Relaxed structures from a DFT study of SiHOH adsorbed on Si-terminated Mo3Si(110)

They can include metastable forms and reference structures, such as a clean host or a free molecule. Learned potentials proposed many of the starting structures, and made any amorphous part.

A slab (H2Mo48OSi25), relaxed in rev-vdW-DF2 with the first 32 atoms held:
76
Lattice="11.9807 0 0 -3.9936 11.2955 0 0 0 22.5" pbc="T T F"
Si 5.99 0 6
Si 9.984 1.412 6
Si 1.997 2.824 6
Si 5.99 4.236 6
Si -1.997 5.648 6
Si 1.997 7.06 6
Si 5.99 8.472 6
Si -1.997 9.884 6
Mo 0.499 0.706 6.865
Mo 3.494 0.706 6.865
Mo -0.499 3.53 6.865
Mo 8.486 3.53 6.865
Mo 4.493 6.354 6.865
Mo 7.488 6.354 6.865
Mo 0.499 9.178 6.865
Mo 3.494 9.178 6.865
Mo 7.987 0.706 7.729
Mo 5.99 2.118 7.729
Mo 3.994 3.53 7.729
Mo 1.997 4.942 7.729
Mo 0 6.354 7.729
Mo -1.997 7.766 7.729
Mo 7.987 9.178 7.729
Mo 5.99 10.589 7.729
Mo 1.498 2.118 8.594
Mo 10.483 2.118 8.594
Mo 6.489 4.942 8.594
Mo 9.485 4.942 8.594
Mo 2.496 7.766 8.594
Mo 5.491 7.766 8.594
Mo -1.498 10.589 8.594
Mo 1.498 10.589 8.594
Si 0 0.014 9.44
Si 3.994 1.4 9.437
Si 7.991 2.828 9.434
Si -0.008 4.227 9.43
Si 4.011 5.658 9.442
Si 7.972 7.052 9.438
Si 0.007 8.482 9.427
Si 3.985 9.883 9.431
Mo 9.407 0.648 10.337
Mo 6.559 0.782 10.326
Mo 5.463 3.432 10.326
Mo 2.563 3.617 10.314
Mo 1.439 6.266 10.317
Mo -1.438 6.443 10.317
Mo -2.564 9.092 10.317
Mo 6.522 9.278 10.322
Mo 0.021 2.139 11.143
Mo 9.987 3.543 11.149
Mo 1.994 9.17 11.149
Mo -0.014 10.572 11.143
Mo 1.998 0.705 11.153
Mo 7.996 4.956 11.164
Mo 5.995 6.358 11.164
Mo 3.993 7.76 11.167
Mo 4.432 2.027 12.088
Mo 0.458 4.88 12.107
Mo 3.547 4.995 12.114
Mo 8.431 7.707 12.113
Mo -0.454 7.83 12.103
Mo 7.556 10.661 12.089
Mo 7.588 2.254 12.239
Mo 4.374 10.462 12.186
Si 5.977 0.055 12.68
Si 10.031 1.37 12.683
Si 2.05 2.889 12.687
Si 5.939 4.176 12.703
Si -1.948 5.717 12.687
Si 1.953 6.992 12.685
Si 6.032 8.539 12.711
Si -2.043 9.816 12.689
Si 8.151 0.616 14.121
H 7.472 2.186 14.053
O 8.201 0.715 15.769
H 4.415 11.176 16.222

A slab (H2Mo48OSi25), relaxed in rev-vdW-DF2 with the first 32 atoms held:
76
Lattice="11.9807 0 0 -3.9936 11.2955 0 0 0 22.5" pbc="T T F"
Si 5.99 0 6
Si 9.984 1.412 6
Si 1.997 2.824 6
Si 5.99 4.236 6
Si -1.997 5.648 6
Si 1.997 7.06 6
Si 5.99 8.472 6
Si -1.997 9.884 6
Mo 0.499 0.706 6.865
Mo 3.494 0.706 6.865
Mo -0.499 3.53 6.865
Mo 8.486 3.53 6.865
Mo 4.493 6.354 6.865
Mo 7.488 6.354 6.865
Mo 0.499 9.178 6.865
Mo 3.494 9.178 6.865
Mo 7.987 0.706 7.729
Mo 5.99 2.118 7.729
Mo 3.994 3.53 7.729
Mo 1.997 4.942 7.729
Mo 0 6.354 7.729
Mo -1.997 7.766 7.729
Mo 7.987 9.178 7.729
Mo 5.99 10.589 7.729
Mo 1.498 2.118 8.594
Mo 10.483 2.118 8.594
Mo 6.489 4.942 8.594
Mo 9.485 4.942 8.594
Mo 2.496 7.766 8.594
Mo 5.491 7.766 8.594
Mo -1.498 10.589 8.594
Mo 1.498 10.589 8.594
Si 0.001 0.001 9.432
Si 3.986 1.401 9.436
Si 7.984 2.841 9.438
Si -0.008 4.225 9.435
Si 7.981 7.045 9.431
Si 0.017 8.475 9.438
Si 3.982 9.873 9.431
Si 4.002 5.66 9.454
Mo 9.414 0.634 10.312
Mo 6.547 0.793 10.314
Mo 5.394 3.481 10.33
Mo 2.544 3.598 10.283
Mo 1.484 6.246 10.33
Mo -1.435 6.437 10.314
Mo -2.541 9.087 10.312
Mo 6.541 9.251 10.356
Mo 6.016 6.354 11.141
Mo 3.986 7.789 11.142
Mo 1.988 0.695 11.156
Mo -0.007 2.106 11.156
Mo 9.985 3.524 11.161
Mo 8 4.936 11.16
Mo 1.987 9.188 11.16
Mo -0.006 10.588 11.161
Mo 4.423 2.031 12.076
Mo 7.535 2.174 12.112
Mo 0.441 4.848 12.076
Mo 8.467 7.707 12.092
Mo -0.462 7.829 12.112
Mo 4.444 10.552 12.092
Mo 7.566 10.7 12.079
Mo 3.572 5.052 12.288
Si 6.033 0.067 12.689
Si 9.936 1.349 12.696
Si 2.045 2.893 12.662
Si 5.968 4.13 12.699
Si -1.948 5.71 12.689
Si 1.904 7.003 12.699
Si -2.04 9.817 12.696
Si 6.067 8.58 12.751
Si 4.739 6.696 13.538
H 3.493 4.941 14.011
O 4.839 6.831 15.184
H 5.368 7.579 15.512

A slab (H2Mo48OSi25), relaxed in rev-vdW-DF2 with the first 32 atoms held:
76
Lattice="11.9807 0 0 -3.9936 11.2955 0 0 0 22.5" pbc="T T F"
Si 5.99 0 6
Si 9.984 1.412 6
Si 1.997 2.824 6
Si 5.99 4.236 6
Si -1.997 5.648 6
Si 1.997 7.06 6
Si 5.99 8.472 6
Si -1.997 9.884 6
Mo 0.499 0.706 6.865
Mo 3.494 0.706 6.865
Mo -0.499 3.53 6.865
Mo 8.486 3.53 6.865
Mo 4.493 6.354 6.865
Mo 7.488 6.354 6.865
Mo 0.499 9.178 6.865
Mo 3.494 9.178 6.865
Mo 7.987 0.706 7.729
Mo 5.99 2.118 7.729
Mo 3.994 3.53 7.729
Mo 1.997 4.942 7.729
Mo 0 6.354 7.729
Mo -1.997 7.766 7.729
Mo 7.987 9.178 7.729
Mo 5.99 10.589 7.729
Mo 1.498 2.118 8.594
Mo 10.483 2.118 8.594
Mo 6.489 4.942 8.594
Mo 9.485 4.942 8.594
Mo 2.496 7.766 8.594
Mo 5.491 7.766 8.594
Mo -1.498 10.589 8.594
Mo 1.498 10.589 8.594
Si 11.976 0.003 9.432
Si 3.987 1.392 9.441
Si 7.997 2.828 9.437
Si -0.006 4.227 9.427
Si 3.994 5.658 9.429
Si 7.974 7.054 9.434
Si 0.006 8.488 9.441
Si 3.993 9.873 9.439
Mo 9.429 0.611 10.329
Mo 6.568 0.771 10.326
Mo 5.43 3.439 10.312
Mo 2.557 3.613 10.316
Mo 1.437 6.272 10.318
Mo -1.438 6.447 10.317
Mo -2.571 9.114 10.318
Mo 6.531 9.268 10.359
Mo 0.006 2.121 11.147
Mo 9.994 3.544 11.14
Mo 5.979 6.316 11.128
Mo 1.994 0.702 11.166
Mo 7.991 4.935 11.152
Mo 3.984 7.759 11.158
Mo 1.996 9.176 11.172
Mo -0.007 10.583 11.162
Mo 4.45 2.059 12.108
Mo 7.551 2.194 12.1
Mo 0.453 4.874 12.101
Mo 3.539 5.002 12.102
Mo 8.454 7.672 12.066
Mo -0.46 7.835 12.115
Mo 4.409 10.491 12.18
Mo 7.545 10.745 12.205
Si 6.017 0.079 12.691
Si 9.945 1.412 12.674
Si 2.041 2.886 12.685
Si 5.947 4.162 12.683
Si -1.945 5.705 12.687
Si 1.946 6.99 12.689
Si 6.029 8.374 12.691
Si -2.055 9.817 12.708
Si 6.462 10.045 14.303
O 4.796 10.572 14.483
H 4.215 9.99 15.008
H 6.843 9.579 15.677

A slab (H2Mo48OSi25), relaxed in rev-vdW-DF2 with the first 32 atoms held:
76
Lattice="11.9807 0 0 -3.9936 11.2955 0 0 0 22.5" pbc="T T F"
Si 5.99 0 6
Si 9.984 1.412 6
Si 1.997 2.824 6
Si 5.99 4.236 6
Si -1.997 5.648 6
Si 1.997 7.06 6
Si 5.99 8.472 6
Si -1.997 9.884 6
Mo 0.499 0.706 6.865
Mo 3.494 0.706 6.865
Mo -0.499 3.53 6.865
Mo 8.486 3.53 6.865
Mo 4.493 6.354 6.865
Mo 7.488 6.354 6.865
Mo 0.499 9.178 6.865
Mo 3.494 9.178 6.865
Mo 7.987 0.706 7.729
Mo 5.99 2.118 7.729
Mo 3.994 3.53 7.729
Mo 1.997 4.942 7.729
Mo 0 6.354 7.729
Mo -1.997 7.766 7.729
Mo 7.987 9.178 7.729
Mo 5.99 10.589 7.729
Mo 1.498 2.118 8.594
Mo 10.483 2.118 8.594
Mo 6.489 4.942 8.594
Mo 9.485 4.942 8.594
Mo 2.496 7.766 8.594
Mo 5.491 7.766 8.594
Mo -1.498 10.589 8.594
Mo 1.498 10.589 8.594
Si 0.01 0.008 9.44
Si 3.984 1.398 9.436
Si 7.995 2.836 9.434
Si -0.012 4.226 9.434
Si 3.998 5.66 9.441
Si 7.981 7.043 9.434
Si 0 8.472 9.431
Si 3.984 9.868 9.438
Mo 9.424 0.618 10.317
Mo 6.55 0.792 10.319
Mo 5.43 3.444 10.317
Mo 2.556 3.617 10.319
Mo 1.431 6.285 10.317
Mo -1.441 6.436 10.341
Mo -2.54 9.09 10.316
Mo 6.551 9.261 10.32
Mo 1.997 0.706 11.157
Mo -0.004 2.107 11.158
Mo 9.976 3.518 11.152
Mo 7.98 4.933 11.158
Mo 5.981 6.347 11.161
Mo 3.989 7.763 11.162
Mo 1.994 9.174 11.16
Mo 0.001 10.588 11.159
Mo 4.448 2.055 12.107
Mo 7.534 2.182 12.107
Mo 0.447 4.846 12.058
Mo 3.527 5.005 12.12
Mo 8.416 7.688 12.064
Mo 4.448 10.525 12.108
Mo 7.534 10.644 12.118
Mo -0.396 7.91 12.206
Si 6.036 0.063 12.685
Si 9.939 1.34 12.688
Si 2.039 2.88 12.688
Si 5.936 4.17 12.688
Si -1.961 5.681 12.707
Si 1.947 6.99 12.709
Si 6.029 8.53 12.689
Si -2.042 9.834 12.692
Si -0.898 7.119 14.492
H -2.6 8.388 15.263
H -0.124 6.179 15.362
O -1.991 7.708 15.601
